Relaxed structures from a DFT study of interstitial H near the interface of SiO2 on Si(001) (model 2)

They can include metastable forms and reference structures, such as a clean host or a free molecule. Learned potentials proposed many of the starting structures, and made any amorphous part.

A periodic cell (H13O168Si334, net moment 1 μB), relaxed in HSE06:
515
Lattice="12.1738 12.1738 0 -12.1738 12.1738 0 0.0833 -0.0539 29.9199" pbc="T T T"
H -0.074 8.144 0.081
Si -2.88 19.139 0.105
Si -3.129 6.949 0.234
O -3.885 20.399 0.217
H 0.217 20.382 0.171
Si 7.082 10.868 0.44
Si -5.136 10.748 0.549
Si 4.149 5.277 0.736
O -4.349 7.921 0.695
Si 4.1 17.432 0.685
Si -11.223 12.583 0.833
Si 0.943 12.571 0.836
O -3.571 5.571 0.955
Si -2.123 3.029 1.11
Si -1.042 7.766 1.122
H 3.537 13.394 1.125
Si -2.161 15.264 1.077
O -3.604 18.077 1.11
O 3.874 18.973 1.105
Si -0.839 19.915 1.09
Si 0.013 4.112 1.231
O 4.012 6.817 1.202
O -10.115 11.433 1.177
O 2.036 11.404 1.182
H -8.636 13.405 1.163
Si 4.926 13.918 1.226
Si 0.018 16.273 1.23
Si 10.933 11.634 1.272
Si -1.276 11.685 1.285
Si -7.247 13.925 1.254
Si 7.537 8.869 1.53
H 6.372 8.007 1.892
O 2.976 21.269 1.924
Si -4.865 8.848 1.961
O 3 9.085 1.952
Si -6.021 12.214 2.235
Si 6.158 12.206 2.213
Si -3.454 16.884 2.227
Si 1.128 2.346 2.304
Si -3.452 4.593 2.263
Si 1.126 14.502 2.303
Si -7.424 15.921 2.401
Si 4.733 15.92 2.371
Si -0.169 6.067 2.494
Si 3.507 7.635 2.517
Si -1.194 9.682 2.483
Si -9.667 10.561 2.483
Si 2.509 10.551 2.493
Si 9.923 13.319 2.475
Si -2.277 13.391 2.486
Si -0.079 18.222 2.509
Si 3.544 19.828 2.452
Si -1.185 21.801 2.461
Si -6.584 8.01 3.532
Si 8.964 9.135 3.527
Si 6.723 16.438 3.547
Si -3.149 9.195 3.638
Si -7.822 11.491 3.634
Si 4.356 11.484 3.632
Si 7.932 12.825 3.632
Si -5.432 16.462 3.556
Si 2.952 3.001 3.693
Si 1.74 6.657 3.731
Si -4.247 12.841 3.654
Si 2.951 15.172 3.685
Si 1.816 18.841 3.749
Si -1.884 17.619 3.838
Si 0.615 22.39 3.837
Si -0.535 1.814 3.875
Si -1.931 5.455 3.856
Si 5.311 7.903 3.945
Si 0.623 10.219 3.851
Si -0.534 13.989 3.881
Si -6.051 6.12 4.907
Si -7.243 9.714 5.039
Si 8.468 10.947 4.968
Si -3.69 10.998 5.033
Si -8.505 13.334 4.987
Si 3.673 13.332 4.981
Si 7.299 14.638 4.992
Si -4.87 14.658 5.003
Si -6.082 18.2 5.047
Si -2.573 19.515 5.017
Si 2.372 4.823 5.07
Si -2.55 7.357 5.064
Si 0.034 12.106 5.137
Si 2.399 16.995 5.075
Si 0.03 24.276 5.13
Si -1.217 3.646 5.171
Si 1.199 8.426 5.193
Si 4.854 9.783 5.172
Si -1.198 15.821 5.176
Si 1.205 20.602 5.183
Si 4.293 17.644 6.324
Si 4.24 5.421 6.393
Si -4.331 6.699 6.417
Si -9.084 9.09 6.415
Si -5.477 10.359 6.42
Si 6.712 10.367 6.434
Si -1.847 11.537 6.417
Si 10.305 11.512 6.378
Si -10.296 12.729 6.42
Si 1.881 12.735 6.424
Si -6.698 14.004 6.362
Si 5.481 13.996 6.356
Si -3.065 15.204 6.438
Si 9.096 15.194 6.431
Si -4.314 18.864 6.441
Si -0.708 20.055 6.42
Si 0.6 4.257 6.501
Si -0.692 7.884 6.453
Si 3.028 9.115 6.491
Si 0.615 16.44 6.502
Si -6.088 12.185 7.746
Si 9.718 13.343 7.749
Si 4.881 15.824 7.725
Si 3.668 19.438 7.75
Si 1.235 2.383 7.78
Si -3.683 4.864 7.767
Si -0.044 6.081 7.827
Si 3.658 7.265 7.772
Si -4.91 8.525 7.777
Si 7.271 8.525 7.784
Si -1.253 9.727 7.796
Si -9.704 10.916 7.78
Si 2.428 10.942 7.83
Si 6.095 12.191 7.756
Si -2.443 13.364 7.771
Si 1.244 14.567 7.78
Si -7.325 15.788 7.773
Si -3.672 17.035 7.788
Si -0.051 18.263 7.814
Si -1.254 21.894 7.774
Si -0.61 1.757 9.11
Si 1.815 6.706 9.139
Si -6.724 7.911 9.136
Si 5.452 7.911 9.143
Si -3.082 9.113 9.132
Si 9.101 9.115 9.131
Si -7.894 11.568 9.123
Si 4.281 11.569 9.126
Si -4.262 12.754 9.117
Si 7.915 12.758 9.124
Si -0.597 13.946 9.125
Si 3.063 15.205 9.119
Si -5.498 16.412 9.137
Si 6.683 16.416 9.131
Si 1.817 18.885 9.117
Si 0.605 22.497 9.109
Si 3.038 3.004 9.152
Si -1.867 5.451 9.158
Si 0.58 10.338 9.153
Si -1.857 17.626 9.168
Si 2.431 17.044 10.45
Si -1.241 3.583 10.455
Si 2.427 4.863 10.465
Si -6.084 6.094 10.474
Si 6.09 6.092 10.479
Si -2.459 7.309 10.49
Si 1.21 8.53 10.516
Si -7.316 9.752 10.489
Si 4.86 9.754 10.492
Si -3.661 10.94 10.493
Si 8.518 10.94 10.493
Si -0.005 12.138 10.533
Si -8.524 13.353 10.514
Si 3.663 13.374 10.496
Si -4.894 14.555 10.472
Si 7.285 14.562 10.472
Si -1.233 15.765 10.469
Si -2.454 19.486 10.492
Si 1.214 20.704 10.502
Si 0.006 24.295 10.508
Si 0.585 4.236 11.784
Si 4.264 5.473 11.815
Si -4.274 6.724 11.848
Si -5.492 10.363 11.838
Si 6.687 10.364 11.839
Si -3.063 15.125 11.812
Si 9.113 15.127 11.813
Si 0.598 16.417 11.786
Si 4.263 17.651 11.809
Si -4.271 18.899 11.849
Si -0.643 7.93 11.854
Si -9.142 9.184 11.861
Si 3.035 9.182 11.864
Si -1.832 11.498 11.879
Si 10.354 11.493 11.871
Si -10.334 12.719 11.881
Si 1.852 12.734 11.873
Si -6.699 13.955 11.87
Si 5.48 13.96 11.866
Si -0.636 20.107 11.852
Si 1.238 2.431 13.131
Si -3.678 4.818 13.082
Si -0.064 6.059 13.122
Si 3.681 7.329 13.132
Si 1.245 14.609 13.131
Si -3.678 16.991 13.08
Si -0.057 18.237 13.122
Si 3.679 19.506 13.129
Si -4.833 8.596 13.208
Si 7.345 8.597 13.21
Si -2.478 13.302 13.21
Si 9.704 13.301 13.206
Si -7.278 15.824 13.169
Si 4.898 15.828 13.165
Si -1.202 9.714 13.318
Si 2.425 10.939 13.342
Si -6.152 12.117 13.263
Si 6.029 12.121 13.259
Si -1.199 21.888 13.321
Si -9.757 10.931 13.351
Si -0.584 1.787 14.44
Si 1.792 6.73 14.361
Si -0.582 13.956 14.431
Si 1.793 18.911 14.365
Si 3.073 3.03 14.484
Si -1.911 5.414 14.455
Si -6.666 7.954 14.496
Si 5.513 7.954 14.495
Si 3.079 15.205 14.483
Si -5.435 16.431 14.513
Si 6.737 16.434 14.514
Si -1.908 17.588 14.45
Si -4.315 12.681 14.592
Si 7.865 12.685 14.591
Si -3.049 9.158 14.688
Si 9.128 9.16 14.693
Si -7.919 11.492 14.746
Si 4.263 11.492 14.739
Si 0.595 10.338 14.755
Si 0.591 22.51 14.768
Si 2.535 4.976 15.668
Si 2.542 17.152 15.663
Si -1.21 3.589 15.766
Si -5.824 6.198 15.793
Si -2.781 7.105 15.847
Si -4.781 14.608 15.836
Si 7.395 14.612 15.839
Si -1.207 15.758 15.755
Si -5.821 18.37 15.79
Si -2.778 19.277 15.849
Si 3.663 13.451 15.942
Si -0.028 0.142 16.005
Si 1.153 8.338 15.954
Si -0.026 12.311 15.996
Si -8.517 13.455 15.95
Si 1.149 20.51 15.968
Si -7.321 9.559 16.103
Si 4.859 9.561 16.099
Si -3.692 10.972 16.14
Si 8.484 10.979 16.145
O -4.312 6.65 16.411
O -4.31 18.821 16.411
Si 0.603 4.482 16.929
Si 0.61 16.645 16.912
Si 4.223 6.027 16.991
Si 4.22 18.201 16.999
Si -0.698 7.282 17.102
Si -0.698 19.441 17.114
Si -2.072 12.431 17.221
Si 10.099 12.444 17.228
Si -6.615 14.16 17.178
Si 5.557 14.16 17.178
Si -2.825 14.754 17.159
Si 9.345 14.766 17.171
Si 3.209 8.211 17.261
Si -10.391 13.098 17.332
Si 1.79 13.086 17.32
Si 3.205 20.383 17.273
Si -5.43 9.952 17.525
Si 6.742 9.96 17.53
O -0.067 5.848 17.567
O -0.064 18.003 17.559
O -6.86 15.508 18.053
O 5.299 15.506 18.052
H -10.023 11.971 18.224
H 2.155 11.96 18.214
O -6.152 13.02 18.228
O 6.02 13.025 18.232
Si 1.458 3.016 18.499
O -0.853 8.075 18.501
Si 1.457 15.174 18.477
O -0.851 20.2 18.531
O -3.045 3.349 18.635
O -3.043 15.511 18.621
Si 4.271 4.407 18.667
Si 4.259 16.576 18.673
O 3.005 8.504 18.868
O 2.996 20.67 18.881
O 2.895 3.615 18.998
Si -6.147 11.608 18.995
Si 6.015 11.615 19.002
O 2.88 15.785 19.007
O 9.963 10.156 19.129
O -2.259 10.156 19.167
Si -4.896 8.394 19.337
Si 7.276 8.409 19.348
O -3.345 7.849 19.413
Si -1.682 11.649 19.384
Si 10.506 11.655 19.383
O -3.345 20.049 19.439
O -5.922 7.127 19.483
O 6.257 7.136 19.487
Si -1.932 8.633 19.538
Si -1.92 20.812 19.547
O -7.634 11.374 19.6
O 4.525 11.385 19.601
O 0.501 2.966 19.804
O -0.116 11.684 19.844
O 0.463 15.1 19.753
O -0.103 23.884 19.848
O 4.872 4.949 20.064
O 4.865 17.116 20.07
O -5.101 11.694 20.232
O 7.057 11.701 20.242
Si -3.272 15.374 20.22
Si 8.916 15.371 20.236
Si 2.944 8.325 20.476
H -5.116 9.214 20.549
O -4.276 14.148 20.507
O 7.908 14.146 20.515
Si 2.947 20.497 20.491
Si 5.381 6.368 20.633
H 7.039 9.229 20.558
O -2.524 12.246 20.632
O 9.643 12.218 20.633
Si 5.382 18.534 20.635
O -9.826 12.209 20.777
O 2.318 12.203 20.776
O -1.841 2.875 20.934
O 1.449 7.906 20.918
Si 3.645 11.278 20.945
O -1.859 15.082 20.94
O -3.948 16.668 20.926
O -3.909 4.49 20.968
O 4.077 7.272 20.982
O -1.196 8.633 20.964
Si -8.506 11.274 20.95
Si -4.051 12.633 21.011
Si 8.123 12.627 21.015
O 4.08 19.44 20.989
O 1.453 20.088 20.951
O -1.187 20.842 20.974
Si -0.262 2.764 21.202
O -8.917 9.739 21.183
O 3.241 9.74 21.177
Si -11.399 12.118 21.159
Si 0.746 12.112 21.159
Si -0.275 14.937 21.168
Si 0.038 7.9 21.709
O 0.168 13.497 21.745
Si 0.035 20.096 21.729
O 0.198 1.323 21.763
O -0.429 6.363 21.813
O -0.45 18.564 21.822
O -5.851 5.988 21.908
O -5.862 18.165 21.912
O -7.604 11.718 22.205
O 4.532 11.733 22.204
O 0.151 16.039 22.25
O 0.111 3.847 22.322
O 0.645 10.996 22.294
Si -4.83 16.955 22.266
Si 7.362 16.968 22.293
O 0.689 23.16 22.279
H -4.235 12.491 22.456
H 7.942 12.489 22.461
O -5.585 15.594 22.734
O 6.61 15.603 22.756
Si -0.145 17.455 22.94
Si -0.145 5.29 22.971
O 0.142 8.632 23.157
O 0.129 20.829 23.18
O -3.89 17.376 23.518
O -3.898 5.251 23.557
Si 0.071 10.202 23.557
Si 0.08 22.407 23.552
O 1.182 5.779 23.727
Si -7.545 12.181 23.744
Si 4.625 12.166 23.748
O -7.19 13.747 23.727
O 5.017 13.724 23.747
O 1.164 17.946 23.721
O -1.441 10.722 23.81
O 10.753 10.803 23.765
O -1.337 5.339 24.043
O -1.338 17.434 24.009
Si -6.058 14.824 24.078
Si 6.135 14.818 24.091
O -8.989 11.907 24.409
O 3.188 11.913 24.442
O 5.741 11.326 24.539
Si -2.738 4.826 24.611
O -6.422 11.4 24.587
Si -2.74 16.92 24.566
O -2.61 3.213 24.713
O 8.253 10.685 24.748
O -2.615 15.309 24.683
O -3.947 10.595 24.787
O -4.845 14.039 24.827
O 7.359 14.048 24.833
O 1.007 10.48 24.852
O 0.997 22.693 24.861
O 3.286 5.31 25.029
O 5.712 6.345 25.015
O 6.463 8.847 25.012
O -5.862 8.879 24.956
Si -2.435 11.072 25.035
Si 9.771 11.142 25.002
O 3.249 17.402 25.012
O 5.628 18.521 24.961
O -6.696 15.922 25.063
O 5.483 15.909 25.075
Si 1.697 5.448 25.204
O -2.522 12.687 25.216
O 9.701 12.754 25.223
Si 1.666 17.577 25.194
Si -5.439 10.386 25.345
Si 6.783 10.396 25.324
Si -3.336 14.072 25.424
Si 8.864 14.126 25.434
Si 4.786 5.117 25.514
Si -9.758 10.997 25.488
Si 2.416 10.969 25.492
Si 4.754 17.269 25.495
O 1.002 16.154 25.632
O 1.039 4.028 25.659
Si -6.126 7.602 25.885
O -8.859 9.718 25.899
O 3.341 9.702 25.887
Si 6.145 7.588 25.951
O -3.009 17.561 26.024
O -2.988 5.483 26.073
O 1.299 6.67 26.192
O -1.847 10.181 26.245
O 1.29 18.799 26.191
O -1.812 22.389 26.184
O -9.193 14.664 26.533
O 2.931 14.626 26.582
O -4.797 7.265 26.738
Si 1.459 2.95 26.796
O 0.479 13.734 26.844
Si 1.401 15.087 26.789
O -4.729 19.38 26.841
O 0.515 1.612 26.856
O -7.324 7.902 26.924
O 4.918 7.922 26.946
O 6.693 10.62 26.941
O 2.155 11.741 26.884
O -9.973 11.807 26.865
O -5.517 10.556 26.972
O -3.382 14.39 27.005
O 8.802 14.461 27.009
O 4.763 5.153 27.131
O 4.735 17.337 27.11
H -8.478 14.798 27.162
H 3.647 14.833 27.189
Si -3.901 6.042 27.287
Si -8.439 8.994 27.291
Si 3.778 9 27.287
Si -3.843 18.104 27.291
O -0.115 8.536 27.525
O -0.135 20.697 27.485
Si -0.994 22.09 27.532
Si 1.125 7.458 27.595
Si -1.027 9.891 27.593
Si 1.096 19.61 27.579
Si -11.215 12.439 27.673
Si 0.927 12.404 27.686
O -4.853 16.935 27.803
O 7.298 17.01 27.774
O -0.1 23.409 27.804
O 2.477 8.296 27.937
O -0.161 11.23 27.867
O 2.434 20.461 27.933
O -6.77 15.086 28.123
O 5.426 15.119 28.108
O 1.284 3.713 28.193
O 5.45 12.509 28.227
O 1.163 15.866 28.167
Si -6.397 16.671 28.184
Si 5.765 16.708 28.164
O -7.743 10.036 28.33
O 4.465 10.067 28.304
Si 5.85 10.928 28.313
O -6.685 12.46 28.295
Si -6.339 10.864 28.363
O -3.038 6.598 28.544
O -2.882 12.337 28.516
O 9.413 12.42 28.48
Si -3.297 13.9 28.527
Si 8.899 13.95 28.521
O -2.832 18.519 28.493
O 0.931 6.3 28.726
O 0.901 18.453 28.716
O -2.108 22.043 28.715
O -2.148 9.805 28.783
Si 5.859 13.855 29.032
Si -6.316 13.838 29.065
O -10.866 12.907 29.185
O 1.302 12.893 29.187
O 7.459 13.95 29.246
Si 1.335 4.831 29.334
O -4.721 13.991 29.277
Si 1.302 16.976 29.307
O -2.346 2.74 29.419
O -2.316 14.846 29.395
Si 9.457 11.167 29.54
Si -2.771 11.107 29.601
O -6.68 17.302 29.634
O 5.472 17.327 29.615
O 2.862 16.93 29.783
O 2.872 4.841 29.874
